Relaxed crystal structures

HfNbGe (I4/mmm), relaxed in r2SCAN:
{"group": "I4/mmm", "cell": {"a": 3.847, "c": 14.781}, "sites": [["Hf", "4e", 0, 0, 0.1768], ["Nb", "4c", 0, 0.5, 0], ["Ge", "4e", 0, 0, 0.3636]]}

ZrMoGe (I4/mmm), relaxed in r2SCAN:
{"group": "I4/mmm", "cell": {"a": 3.845, "c": 14.388}, "sites": [["Zr", "4e", 0, 0, 0.1707], ["Mo", "4c", 0, 0.5, 0], ["Ge", "4e", 0, 0, 0.367]]}

HfCrGe (I4/mmm), relaxed in r2SCAN:
{"group": "I4/mmm", "cell": {"a": 3.764, "c": 14.235}, "sites": [["Hf", "4e", 0, 0, 0.1776], ["Cr", "4c", 0, 0.5, 0], ["Ge", "4e", 0, 0, 0.3717]]}

HfCrGe (I4/mmm), no spin, relaxed in r2SCAN:
{"group": "I4/mmm", "cell": {"a": 3.73, "c": 13.669}, "sites": [["Hf", "4e", 0, 0, 0.1678], ["Cr", "4c", 0, 0.5, 0], ["Ge", "4e", 0, 0, 0.3738]]}
